Relaxed structures from a DFT study of Ag on W's site at the 1/2⟨111⟩ screw dislocation in W (Im-3m)

They can include metastable forms and reference structures, such as a clean host or a free molecule. Learned potentials proposed many of the starting structures, and made any amorphous part.

The defect in the dipole's cell (AgW692), relaxed in PBEsol with the first 510 atoms held:
693
Lattice="27.0911 -24.573 1.3645 27.0911 24.573 -1.3645 0 0 8.1959" pbc="T T T"
W 27.739 21.22 -1.048
W 14.846 12.286 -0.56
W 38.057 12.286 -0.622
W 18.725 10.058 -0.394
W 34.188 10.056 -0.444
W 18.725 14.513 -0.394
W 34.188 14.516 -0.444
W 18.73 5.598 -0.292
W 22.596 7.825 -0.271
W 30.321 7.82 -0.297
W 26.46 10.053 -0.285
W 22.595 12.285 -0.315
W 30.324 12.285 -0.341
W 26.46 14.517 -0.285
W 22.596 16.746 -0.27
W 30.321 16.75 -0.297
W 30.312 3.35 -0.165
W 26.457 5.587 -0.202
W 26.457 18.983 -0.201
W 30.312 21.222 -0.164
W 18.73 1.13 -0.056
W 9.648 3.382 -0.082
W 22.593 3.359 -0.137
W 26.447 1.117 -0.048
W 26.448 23.455 -0.047
W 9.663 7.834 0.073
W 18.719 -3.354 0.215
W 14.889 -1.138 0.218
W 13.558 5.616 0.33
W 13.552 10.061 0.293
W 4.501 -1.111 0.377
W 36.767 14.515 0.355
W 14.84 -5.6 0.491
W 8.349 1.134 0.536
W 17.436 7.83 0.506
W 32.897 7.823 0.546
W 17.432 12.285 0.46
W 32.9 12.285 0.502
W 32.897 16.749 0.546
W 38.052 -10.062 0.614
W 4.494 3.365 0.618
W 21.306 10.056 0.584
W 29.036 10.053 0.603
W 25.172 12.285 0.616
W 21.306 14.514 0.584
W 29.035 14.518 0.603
W 13.577 1.143 0.677
W 17.444 3.369 0.681
W 21.307 5.595 0.679
W 29.031 5.586 0.688
W 25.172 7.822 0.658
W 25.172 16.748 0.659
W 29.031 18.985 0.689
W 10.966 -7.831 0.756
W 10.956 -3.378 0.835
W 25.167 3.355 0.781
W 25.166 21.217 0.783
W 21.302 1.125 0.865
W 29.02 1.113 0.852
W 8.365 5.604 0.854
W 7.092 -5.594 1.009
W 29.011 -3.359 1.044
W 17.446 -1.116 1.026
W 25.157 -1.118 0.955
W 25.147 -18.984 1.107
W 25.147 -5.588 1.108
W 21.292 -3.351 1.072
W 12.257 3.415 1.137
W 12.257 7.837 1.137
W 32.874 -18.973 1.198
W 29.008 -16.746 1.177
W 25.144 -14.517 1.191
W 21.28 -12.286 1.248
W 29.009 -12.286 1.222
W 25.144 -10.054 1.192
W 21.283 -7.821 1.204
W 29.009 -7.825 1.177
W 32.874 -5.599 1.199
W 7.067 -1.116 1.246
W 32.879 -14.514 1.3
W 32.879 -10.059 1.301
W 17.422 -5.593 1.263
W 16.141 10.059 1.327
W 35.477 12.286 1.317
W 16.141 14.512 1.328
W 17.416 -10.056 1.35
W 13.556 -3.378 1.437
W 3.211 1.126 1.408
W 16.149 5.603 1.419
W 35.476 16.746 1.351
W 13.547 -12.287 1.528
W 36.758 -12.287 1.467
W 13.547 -7.831 1.515
W 20.017 7.828 1.501
W 23.884 10.054 1.53
W 31.611 10.053 1.461
W 20.015 12.285 1.454
W 27.748 12.285 1.518
W 23.884 14.516 1.531
W 31.611 14.518 1.461
W 10.935 1.141 1.594
W 7.069 3.37 1.591
W 23.882 5.591 1.617
W 31.605 5.588 1.551
W 27.747 7.82 1.56
W 27.747 16.75 1.561
W 23.882 18.98 1.618
W 31.605 18.983 1.552
W 40.643 -10.062 1.658
W 16.163 1.133 1.737
W 20.019 3.365 1.655
W 27.739 3.351 1.683
W 27.739 21.22 1.684
W 9.673 -5.6 1.781
W 23.876 1.121 1.778
W 27.728 -23.452 1.859
W 20.012 -1.111 1.896
W 27.729 -1.121 1.861
W 10.956 5.617 1.943
W 27.721 -18.98 2.021
W 27.722 -5.591 2.021
W 23.865 -3.352 1.955
W 31.585 -3.365 1.984
W 23.857 -16.751 2.078
W 31.587 -16.744 2.137
W 27.72 -14.516 2.108
W 23.856 -12.286 2.12
W 27.72 -10.055 2.108
W 23.857 -7.821 2.079
W 31.587 -7.828 2.138
W 19.999 -5.588 2.088
W 5.793 -3.355 2.058
W 16.145 -3.365 2.138
W 9.624 -1.138 2.056
W 38.057 12.286 2.11
W 31.589 -12.286 2.185
W 19.993 -10.054 2.177
W 1.929 -1.114 2.218
W 14.85 7.834 2.201
W 14.846 12.286 2.172
W 35.463 -14.513 2.311
W 16.127 -12.286 2.321
W 35.463 -10.06 2.311
W 16.128 -7.826 2.288
W 5.783 1.13 2.329
W 18.725 10.058 2.338
W 34.188 10.056 2.288
W 18.725 14.513 2.338
W 34.188 14.516 2.288
W 14.865 3.382 2.354
W 18.73 5.598 2.44
W 30.321 7.82 2.435
W 26.46 10.053 2.447
W 22.595 12.285 2.417
W 30.324 12.285 2.391
W 26.46 14.517 2.447
W 30.321 16.75 2.435
W 39.348 -12.287 2.501
W 12.256 -10.059 2.502
W 12.257 -5.603 2.502
W 12.258 -1.144 2.499
W 26.457 5.587 2.53
W 22.596 7.825 2.461
W 22.596 16.746 2.462
W 26.457 18.983 2.531
W 9.648 3.382 2.65
W 22.593 3.359 2.595
W 30.312 3.35 2.567
W 30.312 21.222 2.568
W 18.73 1.13 2.676
W 26.447 1.117 2.684
W 26.448 23.455 2.685
W 22.584 -1.114 2.787
W 30.302 -1.126 2.774
W 9.663 7.834 2.805
W 26.437 -21.217 2.856
W 8.368 -3.366 2.867
W 18.719 -3.354 2.947
W 26.438 -3.355 2.857
W 30.297 -18.976 2.959
W 26.432 -16.749 2.979
W 22.568 -14.518 3.035
W 26.432 -12.285 3.023
W 22.568 -10.053 3.035
W 26.432 -7.823 2.98
W 22.573 -5.587 2.95
W 30.297 -5.596 2.959
W 14.889 -1.138 2.95
W 13.552 10.061 3.025
W 34.168 -16.743 3.132
W 30.298 -14.515 3.054
W 18.704 -12.286 3.137
W 30.298 -10.057 3.055
W 18.707 -7.823 3.093
W 34.168 -7.831 3.133
W 4.501 -1.111 3.109
W 13.558 5.616 3.062
W 36.767 14.515 3.087
W 34.172 -12.286 3.178
W 14.84 -5.6 3.223
W 17.436 7.83 3.238
W 17.432 12.285 3.192
W 32.9 12.285 3.234
W 38.052 -14.512 3.345
W 14.837 -10.058 3.283
W 38.052 -10.062 3.346
W 8.349 1.134 3.268
W 32.897 7.823 3.278
W 21.306 10.056 3.316
W 29.036 10.053 3.335
W 25.172 12.285 3.348
W 21.306 14.514 3.316
W 29.035 14.518 3.335
W 32.897 16.749 3.278
W 13.577 1.143 3.409
W 4.494 3.365 3.35
W 17.444 3.369 3.413
W 21.307 5.595 3.411
W 29.031 5.586 3.42
W 25.172 7.822 3.39
W 25.172 16.748 3.391
W 29.031 18.985 3.421
W 10.966 -7.831 3.488
W 25.167 3.355 3.513
W 25.166 21.217 3.515
W 10.956 -3.378 3.567
W 21.302 1.125 3.597
W 29.02 1.113 3.584
W 8.365 5.604 3.586
W 7.092 -5.594 3.741
W 25.157 -1.118 3.687
W 29.011 -21.213 3.774
W 25.147 -18.984 3.839
W 25.147 -5.588 3.84
W 21.292 -3.351 3.804
W 29.011 -3.359 3.776
W 17.446 -1.116 3.758
W 32.874 -18.973 3.93
W 29.008 -16.746 3.909
W 25.144 -14.517 3.923
W 25.144 -10.054 3.924
W 21.283 -7.821 3.936
W 29.009 -7.825 3.909
W 32.874 -5.599 3.931
W 12.257 3.415 3.869
W 12.257 7.837 3.869
W 32.879 -14.514 4.032
W 21.28 -12.286 3.98
W 29.009 -12.286 3.954
W 32.879 -10.059 4.033
W 17.422 -5.593 3.995
W 7.067 -1.116 3.978
W 35.477 12.286 4.049
W 17.416 -10.056 4.082
W 3.211 1.126 4.14
W 16.141 10.059 4.059
W 16.141 14.512 4.06
W 35.476 16.746 4.083
W 36.758 -12.287 4.199
W 13.547 -7.831 4.247
W 13.556 -3.378 4.169
W 16.149 5.603 4.151
W 20.017 7.828 4.233
W 31.611 10.053 4.193
W 20.015 12.285 4.186
W 31.611 14.518 4.193
W 13.547 -12.287 4.26
W 10.935 1.141 4.326
W 7.069 3.37 4.323
W 23.882 5.591 4.349
W 31.605 5.588 4.283
W 27.747 7.82 4.292
W 23.884 10.054 4.262
W 27.748 12.285 4.25
W 23.884 14.516 4.263
W 27.747 16.75 4.293
W 31.605 18.983 4.283
W 40.643 -10.062 4.39
W 20.019 3.365 4.387
W 27.739 3.351 4.415
W 23.882 18.98 4.35
W 27.739 21.22 4.416
W 9.673 -5.6 4.513
W 16.163 1.133 4.469
W 23.876 1.121 4.51
W 27.728 -23.452 4.591
W 20.012 -1.111 4.628
W 27.729 -1.121 4.593
W 23.865 -3.352 4.687
W 31.585 -3.365 4.716
W 10.956 5.617 4.675
W 27.721 -18.98 4.753
W 23.857 -16.751 4.81
W 27.72 -14.516 4.84
W 27.72 -10.055 4.84
W 23.857 -7.821 4.811
W 19.999 -5.588 4.82
W 27.722 -5.591 4.753
W 5.793 -3.355 4.79
W 9.624 -1.138 4.788
W 38.057 12.286 4.842
W 31.587 -16.744 4.869
W 23.856 -12.286 4.852
W 31.589 -12.286 4.917
W 19.993 -10.054 4.909
W 31.587 -7.828 4.87
W 16.145 -3.365 4.87
W 14.85 7.834 4.933
W 14.846 12.286 4.904
W 35.463 -14.513 5.043
W 35.463 -10.06 5.043
W 16.128 -7.827 5.02
W 1.929 -1.114 4.95
W 34.188 10.056 5.02
W 34.188 14.516 5.02
W 16.127 -12.286 5.053
W 5.783 1.13 5.061
W 14.865 3.382 5.086
W 18.725 10.058 5.07
W 22.595 12.285 5.149
W 30.324 12.285 5.123
W 18.725 14.513 5.07
W 39.348 -12.287 5.233
W 12.256 -10.059 5.234
W 12.257 -5.603 5.234
W 12.258 -1.144 5.231
W 18.73 5.598 5.172
W 22.596 7.825 5.193
W 30.321 7.82 5.167
W 26.46 10.053 5.179
W 26.46 14.517 5.179
W 22.596 16.746 5.194
W 30.321 16.75 5.167
W 22.593 3.359 5.327
W 30.312 3.35 5.299
W 26.457 5.587 5.262
W 26.457 18.983 5.263
W 30.312 21.222 5.3
W 18.73 1.13 5.408
W 26.447 1.117 5.416
W 9.648 3.382 5.382
W 26.448 23.455 5.417
W 22.584 -1.114 5.519
W 30.302 -1.126 5.506
W 9.663 7.834 5.537
W 26.437 -21.217 5.588
W 8.368 -3.366 5.599
W 26.438 -3.355 5.589
W 30.297 -18.976 5.691
W 26.432 -16.749 5.711
W 26.432 -7.823 5.712
W 22.573 -5.587 5.682
W 30.297 -5.596 5.691
W 18.719 -3.354 5.679
W 14.889 -1.138 5.682
W 22.568 -14.518 5.767
W 30.298 -14.515 5.786
W 26.432 -12.285 5.755
W 22.568 -10.053 5.767
W 30.298 -10.057 5.786
W 18.707 -7.823 5.825
W 4.501 -1.111 5.841
W 13.558 5.616 5.794
W 13.552 10.061 5.757
W 36.767 14.515 5.819
W 34.168 -16.743 5.864
W 18.704 -12.286 5.869
W 34.172 -12.286 5.91
W 34.168 -7.831 5.865
W 17.432 12.285 5.924
W 14.837 -10.058 6.015
W 14.84 -5.6 5.955
W 8.349 1.134 6
W 17.436 7.83 5.97
W 32.897 7.823 6.01
W 21.306 10.056 6.048
W 32.9 12.285 5.966
W 21.306 14.514 6.048
W 32.897 16.749 6.01
W 38.052 -14.512 6.077
W 38.052 -10.062 6.078
W 13.577 1.143 6.141
W 4.494 3.365 6.082
W 17.444 3.369 6.145
W 21.307 5.595 6.143
W 25.172 7.822 6.122
W 29.036 10.053 6.067
W 25.172 12.285 6.08
W 29.035 14.518 6.067
W 25.172 16.748 6.123
W 10.966 -7.831 6.22
W 25.167 3.355 6.245
W 29.031 5.586 6.152
W 29.031 18.985 6.153
W 25.166 21.217 6.247
W 10.956 -3.378 6.299
W 21.302 1.125 6.329
W 29.02 1.113 6.316
W 8.365 5.604 6.318
W 25.157 -1.118 6.419
W 29.011 -21.213 6.506
W 7.092 -5.594 6.473
W 21.292 -3.351 6.536
W 29.011 -3.359 6.508
W 17.446 -1.116 6.49
W 25.147 -18.984 6.571
W 29.008 -16.746 6.641
W 29.009 -7.825 6.641
W 25.147 -5.588 6.572
W 12.257 3.415 6.601
W 12.257 7.837 6.601
W 32.874 -18.973 6.662
W 25.144 -14.517 6.655
W 21.28 -12.286 6.712
W 29.009 -12.286 6.686
W 25.144 -10.054 6.655
W 21.283 -7.821 6.668
W 17.422 -5.593 6.727
W 32.874 -5.599 6.663
W 7.067 -1.116 6.71
W 32.879 -14.514 6.764
W 17.416 -10.056 6.814
W 32.879 -10.059 6.765
W 16.141 10.059 6.791
W 35.477 12.286 6.781
W 16.141 14.512 6.792
W 35.476 16.746 6.815
W 36.758 -12.287 6.931
W 13.556 -3.378 6.901
W 3.211 1.126 6.872
W 16.149 5.603 6.883
W 31.611 10.053 6.925
W 20.015 12.285 6.918
W 31.611 14.518 6.926
W 13.547 -12.287 6.992
W 13.547 -7.831 6.979
W 31.605 5.588 7.015
W 20.017 7.828 6.965
W 27.747 7.82 7.024
W 23.884 10.054 6.994
W 27.748 12.285 6.982
W 23.884 14.516 6.995
W 27.747 16.75 7.025
W 31.605 18.983 7.016
W 40.643 -10.062 7.122
W 10.935 1.141 7.058
W 7.069 3.37 7.055
W 20.019 3.365 7.119
W 27.739 3.351 7.147
W 23.882 5.591 7.081
W 23.882 18.98 7.082
W 9.673 -5.6 7.245
W 16.163 1.133 7.201
W 23.876 1.121 7.242
W 27.728 -23.452 7.323
W 27.729 -1.121 7.325
W 23.865 -3.352 7.419
W 31.585 -3.365 7.448
W 20.012 -1.111 7.36
W 10.956 5.617 7.407
W 27.721 -18.98 7.485
W 23.857 -16.751 7.542
W 23.857 -7.821 7.543
W 27.722 -5.591 7.485
W 5.793 -3.355 7.522
W 9.624 -1.138 7.52
W 31.587 -16.744 7.601
W 27.72 -14.516 7.572
W 23.856 -12.286 7.584
W 31.589 -12.286 7.649
W 19.993 -10.054 7.641
W 27.72 -10.055 7.572
W 31.587 -7.828 7.602
W 19.999 -5.588 7.552
W 16.145 -3.365 7.602
W 1.929 -1.114 7.682
W 14.85 7.834 7.665
W 35.463 -14.513 7.775
W 16.127 -12.286 7.785
W 35.463 -10.06 7.775
W 16.128 -7.827 7.752
W 5.783 1.13 7.793
W 14.865 3.382 7.819
W 39.348 -12.287 7.966
W 12.256 -10.059 7.966
W 12.257 -5.603 7.966
W 12.258 -1.144 7.963
W 30.302 -1.126 8.238
W 26.437 -21.217 8.32
W 8.368 -3.366 8.331
W 26.438 -3.355 8.321
W 22.584 -1.114 8.251
W 30.297 -18.976 8.423
W 26.432 -16.749 8.443
W 26.432 -7.823 8.444
W 22.573 -5.587 8.414
W 30.297 -5.596 8.423
W 22.568 -14.518 8.499
W 30.298 -14.515 8.518
W 26.432 -12.285 8.487
W 22.568 -10.053 8.499
W 30.298 -10.057 8.519
W 34.168 -16.743 8.596
W 18.704 -12.286 8.601
W 34.172 -12.286 8.642
W 18.707 -7.823 8.557
W 34.168 -7.831 8.597
W 14.837 -10.058 8.748
W 38.052 -14.512 8.809
W 29.011 -21.213 9.238
W 44.519 5.6 -0.092
W 40.617 3.373 0.133
W 34.16 -3.371 0.227
W 38.02 -1.158 0.235
W 40.64 7.825 0.162
W 47.106 -3.363 0.277
W 43.224 -1.075 0.308
W 50.968 -1.123 0.409
W 36.764 5.597 0.433
W 36.768 10.056 0.36
W 47.118 1.112 0.529
W 38.045 -5.618 0.57
W 36.71 1.129 0.702
W 32.884 3.353 0.697
W 47.093 5.593 0.727
W 21.306 18.978 0.674
W 41.941 -7.833 0.827
W 43.23 3.363 0.771
W 43.218 7.824 0.932
W 41.954 -3.376 0.952
W 32.873 -1.131 0.965
W 45.819 -5.596 1.061
W 39.347 10.058 1.143
W 21.284 -16.75 1.205
W 49.682 -3.36 1.225
W 39.345 5.606 1.164
W 36.735 -3.385 1.281
W 45.817 -1.13 1.293
W 39.289 1.147 1.278
W 17.414 -14.516 1.353
W 36.754 -7.836 1.436
W 49.678 1.112 1.42
W 35.477 7.826 1.358
W 35.456 3.362 1.515
W 20.017 16.745 1.498
W 41.954 1.162 1.619
W 45.815 3.363 1.586
W 40.648 -5.615 1.682
W 31.592 1.111 1.746
W 44.526 -7.83 1.863
W 40.652 -1.154 1.921
W 35.439 -1.136 1.909
W 41.93 5.597 1.879
W 41.927 10.056 1.924
W 23.868 -21.221 1.955
W 44.524 -3.355 2.014
W 38.059 7.827 2.139
W 19.992 -14.518 2.179
W 35.455 -5.604 2.217
W 48.393 -1.127 2.223
W 38.037 3.377 2.244
W 52.248 1.116 2.32
W 44.533 1.12 2.381
W 48.387 3.35 2.437
W 34.183 5.591 2.384
W 39.347 -7.838 2.497
W 39.345 -3.413 2.486
W 34.157 1.113 2.619
W 44.509 5.587 2.634
W 43.239 -5.604 2.767
W 40.636 3.38 2.852
W 40.637 7.827 2.895
W 22.574 -18.985 2.95
W 34.158 -3.371 2.959
W 47.106 -3.365 3.01
W 38.02 -1.148 2.962
W 18.708 -16.746 3.097
W 43.252 -1.144 3.056
W 50.966 -1.124 3.141
W 36.768 10.056 3.092
W 36.764 5.599 3.167
W 38.044 -5.617 3.303
W 47.096 1.111 3.259
W 36.716 1.134 3.437
W 32.885 3.353 3.43
W 21.307 18.976 3.407
W 43.238 3.359 3.517
W 47.091 5.593 3.457
W 41.941 -7.834 3.56
W 41.95 -3.391 3.68
W 32.874 -1.131 3.698
W 43.218 7.826 3.664
W 45.819 -5.598 3.791
W 21.284 -16.75 3.937
W 39.354 5.586 3.904
W 39.349 10.057 3.876
W 36.736 -3.384 4.011
W 49.682 -3.36 3.957
W 45.818 -1.13 4.022
W 39.324 1.134 4.003
W 17.414 -14.516 4.085
W 49.678 1.113 4.15
W 35.477 7.825 4.091
W 36.754 -7.835 4.167
W 35.461 3.363 4.247
W 20.016 16.745 4.23
W 41.986 1.103 4.281
W 45.82 3.354 4.308
W 40.645 -5.618 4.414
W 31.592 1.111 4.477
W 44.527 -7.831 4.596
W 40.645 -1.193 4.644
W 35.437 -1.136 4.638
W 41.93 5.595 4.607
W 23.866 -21.221 4.686
W 41.928 10.056 4.656
W 44.536 -3.373 4.754
W 19.992 -14.517 4.911
W 35.454 -5.604 4.95
W 38.06 7.826 4.869
W 48.39 -1.127 4.955
W 38.053 3.373 4.972
W 44.531 1.112 5.127
W 52.247 1.117 5.052
W 34.184 5.591 5.116
W 39.347 -7.839 5.229
W 39.337 -3.417 5.221
W 48.388 3.351 5.167
W 34.158 1.115 5.351
W 44.521 5.605 5.363
W 43.238 -5.603 5.501
W 40.683 3.322 5.6
W 40.639 7.825 5.628
W 22.574 -18.985 5.682
W 34.16 -3.37 5.691
W 47.106 -3.362 5.743
W 38.011 -1.142 5.69
W 18.707 -16.746 5.827
W 43.236 -1.156 5.775
W 36.768 10.055 5.824
W 50.966 -1.123 5.873
W 36.768 5.596 5.898
W 38.043 -5.619 6.036
W 47.112 1.113 5.984
W 21.306 18.977 6.139
W 36.712 1.135 6.164
W 32.884 3.353 6.161
W 43.291 3.402 6.225
W 47.094 5.593 6.188
W 41.941 -7.834 6.292
W 41.945 -3.389 6.416
W 32.873 -1.131 6.43
W 43.218 7.824 6.395
W 45.819 -5.598 6.525
W 39.355 5.593 6.623
W 39.348 10.057 6.607
W 21.285 -16.748 6.668
W 36.737 -3.382 6.744
W 49.682 -3.36 6.689
W 39.322 1.115 6.748
W 17.415 -14.514 6.818
W 45.815 -1.126 6.756
W 35.477 7.824 6.822
W 36.754 -7.835 6.9
W 49.677 1.113 6.883
Ag 42.027 1.168 7.048
W 35.46 3.362 6.978
W 45.833 3.368 7.046
W 20.016 16.745 6.962
W 40.647 -5.615 7.147
W 31.592 1.111 7.21
W 44.526 -7.829 7.328
W 41.932 5.591 7.341
W 23.866 -21.221 7.418
W 40.632 -1.151 7.373
W 35.44 -1.136 7.372
W 41.928 10.056 7.388
W 44.53 -3.359 7.491
W 19.992 -14.517 7.644
W 38.059 7.827 7.601
W 35.454 -5.604 7.682
W 48.39 -1.126 7.688
W 38.036 3.372 7.705
W 52.248 1.116 7.783
W 34.183 5.591 7.848
W 44.596 1.145 7.867
W 48.388 3.353 7.901
W 39.347 -7.839 7.961
W 39.342 -3.418 7.954
W 34.156 1.114 8.082
W 43.239 -5.6 8.232
W 22.576 -18.984 8.414
W 18.707 -16.747 8.56
